Relaxed structures: Pm-3m TaIr3(111) on I4/mcm CuAl2(110)

3 cells of TaIr3(111) on 4 of CuAl2(110), with [11-2] along [001]; the film is strained by +2.8% and +0.7% in the plane and −0.6% along its normal. The learned potential PET-MAD placed the film on the substrate, for up to three pairs of terminations. DFT then relaxed up to 6 Å on each side of the interface, with the rest of the substrate held and the rest of the film rigid, and the same atoms of each slab alone.

The interface (48 Al, 24 Cu, 54 Ir and 18 Ta atoms), relaxed in r2SCAN+rVV10:
144
Lattice="9.5824 0 0 4.7912 8.4711 0 0 0 38.4" pbc="T T F"
Al 4.788 2.121 7.25
Al 9.579 2.121 7.25
Al 7.183 6.357 7.25
Al 11.975 6.357 7.25
Cu 1.197 0.002 7.688
Cu 3.594 0 7.685
Cu 5.989 0.002 7.688
Cu 8.385 0 7.685
Cu 3.593 4.237 7.688
Cu 5.99 4.236 7.685
Cu 8.384 4.237 7.688
Cu 10.781 4.236 7.685
Al 2.395 2.119 8.398
Al 7.186 2.119 8.398
Al 4.791 6.355 8.398
Al 9.582 6.355 8.398
Al 4.79 0.754 9.791
Al 9.581 0.754 9.791
Al 4.79 3.489 9.79
Al 9.581 3.489 9.79
Al 7.186 4.99 9.791
Al 11.977 4.99 9.791
Al 7.185 7.725 9.79
Al 11.976 7.725 9.79
Al 2.396 2.118 11.124
Al 7.187 2.118 11.124
Al 4.792 6.354 11.124
Al 9.583 6.354 11.124
Cu 1.198 0 11.876
Cu 3.593 0 11.876
Cu 5.989 0 11.876
Cu 8.385 0 11.876
Cu 3.593 4.236 11.876
Cu 5.989 4.236 11.876
Cu 8.385 4.236 11.876
Cu 10.78 4.236 11.876
Al 4.791 2.118 12.646
Al 9.582 2.118 12.646
Al 7.187 6.353 12.646
Al 11.978 6.353 12.646
Al 2.373 0.787 13.945
Al 7.17 0.79 13.945
Al 9.553 5.018 13.944
Al 2.384 3.464 13.954
Al 7.174 3.461 13.951
Al 4.762 5.022 13.955
Al 4.781 7.698 13.961
Al 9.57 7.706 13.955
Al 4.729 2.143 15.386
Al 9.529 2.139 15.384
Al 7.156 6.375 15.373
Al 11.946 6.378 15.407
Cu 3.561 0.005 16.019
Cu 8.369 0.009 16.037
Cu 1.163 0.059 16.028
Cu 5.966 0.06 16.012
Cu 5.951 4.214 16.029
Cu 10.75 4.235 16.007
Cu 3.568 4.257 16.038
Cu 8.343 4.257 16.019
Al 7.121 2.127 17.565
Al 2.33 2.166 17.555
Al 4.737 6.384 17.581
Al 9.482 6.383 17.909
Al 4.7 0.731 18.01
Al 9.5 3.564 18.01
Al 7.103 4.985 18.013
Al 11.885 4.997 18.015
Al 7.109 7.782 18.017
Al 11.893 7.767 18.017
Al 9.505 0.724 18.108
Al 4.71 3.572 18.112
Ir 1.513 0.731 20.015
Ir 3.856 2.126 19.95
Ir 8.651 2.166 19.951
Ir 6.304 3.559 20.013
Ir 3.877 4.997 20.008
Ir 8.675 4.966 20.009
Ir 11.076 6.382 19.989
Ir 8.677 7.801 20.014
Ir 13.464 7.768 20.005
Ta 6.295 0.772 20.215
Ta 11.087 3.52 20.215
Ta 6.245 6.381 20.206
Ta 9.46 0.735 22.208
Ta 4.669 3.56 22.208
Ta 9.464 6.383 22.223
Ir 4.662 0.732 22.279
Ir 2.287 2.132 22.289
Ir 7.077 2.163 22.285
Ir 9.451 3.559 22.276
Ir 7.07 4.96 22.284
Ir 11.857 4.98 22.278
Ir 4.654 6.381 22.291
Ir 7.07 7.802 22.281
Ir 11.858 7.784 22.282
Ir 7.855 0.738 24.499
Ir 10.248 2.146 24.496
Ir 5.456 2.156 24.491
Ir 3.064 3.562 24.5
Ir 5.454 4.971 24.497
Ir 10.245 4.978 24.488
Ir 7.854 6.386 24.493
Ir 5.454 7.803 24.492
Ir 10.246 7.796 24.494
Ta 3.063 0.739 24.558
Ta 7.854 3.561 24.558
Ta 12.642 6.385 24.559
Ir 1.454 0.74 26.722
Ta 6.245 0.74 26.72
Ir 3.85 2.152 26.719
Ir 8.641 2.154 26.722
Ir 6.245 3.564 26.722
Ta 11.036 3.564 26.72
Ir 3.85 4.978 26.722
Ir 8.641 4.976 26.719
Ta 6.245 6.388 26.72
Ir 11.037 6.388 26.722
Ir 8.641 7.802 26.722
Ir 13.433 7.8 26.719
Ir 4.641 0.74 28.96
Ta 9.425 0.741 29.023
Ir 2.246 2.149 28.96
Ir 7.038 2.154 28.959
Ta 4.634 3.565 29.023
Ir 9.432 3.563 28.96
Ir 7.038 4.973 28.96
Ir 11.83 4.977 28.959
Ir 4.641 6.387 28.96
Ta 9.425 6.389 29.023
Ir 7.038 7.801 28.959
Ir 11.829 7.797 28.96
Ta 3.038 0.736 31.089
Ir 7.848 0.737 31.137
Ir 10.209 2.122 31.137
Ir 5.417 2.177 31.137
Ir 3.057 3.561 31.137
Ta 7.829 3.559 31.089
Ir 5.418 4.946 31.137
Ir 10.208 5 31.137
Ir 7.848 6.385 31.137
Ta 12.621 6.383 31.089
Ir 5.416 7.824 31.137
Ir 10.209 7.77 31.137

The strained slab of Pm-3m TaIr3(111) alone (54 Ir and 18 Ta atoms), relaxed in r2SCAN+rVV10:
72
Lattice="9.5824 0 0 4.7912 8.4711 0 0 0 25.6" pbc="T T F"
Ir 1.45 0.72 7.302
Ta 6.27 0.721 7.317
Ir 8.689 2.087 7.302
Ir 3.898 2.177 7.296
Ir 6.241 3.544 7.302
Ta 11.061 3.545 7.317
Ir 3.898 4.91 7.302
Ir 8.689 5 7.296
Ta 6.27 6.368 7.317
Ir 11.032 6.367 7.302
Ir 8.689 7.734 7.302
Ir 13.48 7.824 7.296
Ta 9.464 0.717 9.401
Ta 4.673 3.541 9.401
Ta 9.464 6.364 9.401
Ir 4.673 0.724 9.457
Ir 7.055 2.119 9.458
Ir 2.265 2.153 9.461
Ir 9.464 3.548 9.457
Ir 11.847 4.943 9.458
Ir 7.056 4.976 9.461
Ir 4.673 6.371 9.457
Ir 7.055 7.767 9.458
Ir 11.847 7.8 9.461
Ta 3.056 0.725 11.713
Ir 7.848 0.731 11.688
Ir 5.452 2.136 11.688
Ir 10.242 2.145 11.686
Ta 7.847 3.549 11.713
Ir 3.057 3.555 11.688
Ir 5.451 4.969 11.686
Ir 10.243 4.96 11.688
Ir 7.848 6.378 11.688
Ta 12.638 6.372 11.713
Ir 5.452 7.784 11.688
Ir 10.242 7.792 11.686
Ir 1.449 0.728 13.91
Ta 6.24 0.728 13.908
Ir 3.846 2.14 13.908
Ir 8.636 2.142 13.91
Ir 6.241 3.552 13.91
Ta 11.032 3.552 13.908
Ir 3.845 4.966 13.91
Ir 8.637 4.964 13.908
Ta 6.24 6.375 13.908
Ir 11.032 6.375 13.91
Ir 8.636 7.789 13.91
Ir 13.428 7.788 13.908
Ir 4.637 0.727 16.148
Ir 2.242 2.137 16.148
Ir 7.034 2.141 16.148
Ir 9.428 3.551 16.148
Ir 7.033 4.96 16.148
Ir 11.825 4.965 16.148
Ir 4.637 6.375 16.148
Ir 7.034 7.788 16.148
Ir 11.824 7.784 16.148
Ta 9.42 0.729 16.212
Ta 4.629 3.553 16.212
Ta 9.42 6.376 16.212
Ta 3.034 0.724 18.277
Ir 7.843 0.725 18.325
Ir 10.205 2.11 18.326
Ir 5.412 2.164 18.326
Ir 3.052 3.549 18.325
Ta 7.825 3.547 18.277
Ir 5.413 4.934 18.326
Ir 10.203 4.988 18.326
Ir 7.843 6.372 18.325
Ta 12.616 6.371 18.277
Ir 5.412 7.812 18.326
Ir 10.205 7.757 18.326

The interface (48 Al, 24 Cu, 54 Ir and 18 Ta atoms), relaxed in r2SCAN+rVV10:
144
Lattice="9.5824 0 0 4.7912 8.4711 0 0 0 38.4" pbc="T T F"
Al 4.783 0.748 7.249
Al 9.574 0.748 7.249
Al 4.786 3.498 7.247
Al 9.577 3.498 7.247
Al 7.179 4.984 7.249
Al 11.97 4.984 7.249
Al 7.182 7.733 7.247
Al 11.973 7.733 7.247
Al 2.391 2.121 8.498
Al 7.183 2.121 8.498
Al 4.787 6.357 8.498
Al 9.578 6.357 8.498
Cu 1.195 0.005 9.384
Cu 3.589 0.005 9.386
Cu 5.986 0.005 9.384
Cu 8.381 0.005 9.386
Cu 3.59 4.241 9.384
Cu 5.985 4.24 9.386
Cu 8.381 4.241 9.384
Cu 10.776 4.24 9.386
Al 4.786 2.123 10.087
Al 9.577 2.123 10.087
Al 7.181 6.359 10.087
Al 11.973 6.359 10.087
Al 2.392 0.781 11.482
Al 7.184 0.781 11.482
Al 2.393 3.469 11.48
Al 7.185 3.469 11.48
Al 4.788 5.017 11.482
Al 9.579 5.017 11.482
Al 4.789 7.705 11.48
Al 9.58 7.705 11.48
Al 4.791 2.118 12.807
Al 9.582 2.118 12.807
Al 7.187 6.353 12.807
Al 11.978 6.353 12.807
Cu 1.198 0.002 13.576
Cu 3.59 0.004 13.586
Cu 5.992 0.008 13.566
Cu 8.385 0.002 13.579
Cu 3.588 4.236 13.569
Cu 5.982 4.238 13.582
Cu 8.377 4.236 13.572
Cu 10.778 4.229 13.577
Al 7.187 2.12 14.243
Al 4.786 6.354 14.242
Al 9.585 6.355 14.226
Al 2.395 2.12 14.262
Al 4.799 0.699 15.676
Al 9.587 0.747 15.686
Al 4.783 3.495 15.683
Al 9.57 3.54 15.676
Al 7.176 4.981 15.677
Al 11.987 4.993 15.668
Al 7.186 7.724 15.683
Al 11.995 7.727 15.669
Al 9.585 6.357 16.833
Al 2.393 2.127 16.902
Al 7.189 2.118 16.888
Al 4.794 6.357 16.875
Cu 8.391 0.056 17.838
Cu 5.99 4.187 17.834
Cu 8.386 4.298 17.849
Cu 10.77 4.314 17.778
Cu 8.405 8.4 17.84
Cu 10.787 8.41 17.788
Cu 1.216 0.069 17.851
Cu 3.587 4.18 17.85
Al 4.788 2.046 18.067
Al 9.59 2.196 18.073
Al 7.141 6.359 18.099
Al 12.035 6.356 18.131
Ir 4.785 6.351 19.5
Ir 7.163 2.127 19.564
Ir 2.373 2.129 19.667
Ta 9.577 6.36 19.979
Ir 4.781 0.678 20.103
Ir 9.569 3.571 20.105
Ir 7.187 4.933 20.106
Ir 11.942 4.91 20.099
Ir 7.186 7.781 20.108
Ir 11.943 7.815 20.095
Ta 9.576 0.622 20.256
Ta 4.797 3.617 20.255
Ta 3.18 0.754 22.209
Ta 7.974 3.503 22.219
Ta 12.787 6.362 22.199
Ir 7.964 0.718 22.29
Ir 5.601 2.105 22.268
Ir 10.391 2.138 22.26
Ir 3.174 3.525 22.281
Ir 5.602 4.977 22.291
Ir 10.377 4.963 22.27
Ir 7.986 6.354 22.259
Ir 5.604 7.746 22.297
Ir 10.383 7.758 22.266
Ir 1.578 0.711 24.497
Ir 3.981 2.122 24.489
Ir 8.772 2.135 24.485
Ir 6.371 3.547 24.495
Ta 11.159 3.543 24.545
Ir 3.968 4.948 24.491
Ir 8.763 4.943 24.48
Ir 11.169 6.365 24.48
Ir 8.762 7.785 24.472
Ir 13.552 7.778 24.497
Ta 6.366 0.711 24.55
Ta 6.376 6.364 24.558
Ir 4.763 0.718 26.716
Ta 9.554 0.718 26.715
Ir 2.368 2.132 26.716
Ir 7.159 2.13 26.714
Ta 4.763 3.542 26.715
Ir 9.554 3.542 26.716
Ir 7.159 4.956 26.716
Ir 11.95 4.954 26.714
Ir 4.763 6.365 26.716
Ta 9.554 6.365 26.715
Ir 7.159 7.778 26.714
Ir 11.95 7.779 26.716
Ta 3.151 0.719 29.018
Ir 7.95 0.717 28.954
Ir 5.555 2.127 28.955
Ir 10.347 2.131 28.954
Ir 3.159 3.541 28.954
Ta 7.943 3.543 29.018
Ir 5.556 4.955 28.954
Ir 10.347 4.951 28.955
Ir 7.95 6.365 28.954
Ta 12.734 6.367 29.018
Ir 5.555 7.774 28.955
Ir 10.347 7.779 28.954
Ir 1.575 0.715 31.131
Ta 6.347 0.714 31.083
Ir 3.936 2.1 31.132
Ir 8.725 2.155 31.132
Ir 6.366 3.539 31.131
Ta 11.138 3.537 31.083
Ir 8.727 4.924 31.132
Ir 3.934 4.978 31.132
Ta 6.347 6.361 31.083
Ir 11.157 6.362 31.131
Ir 13.518 7.747 31.132
Ir 8.725 7.802 31.132
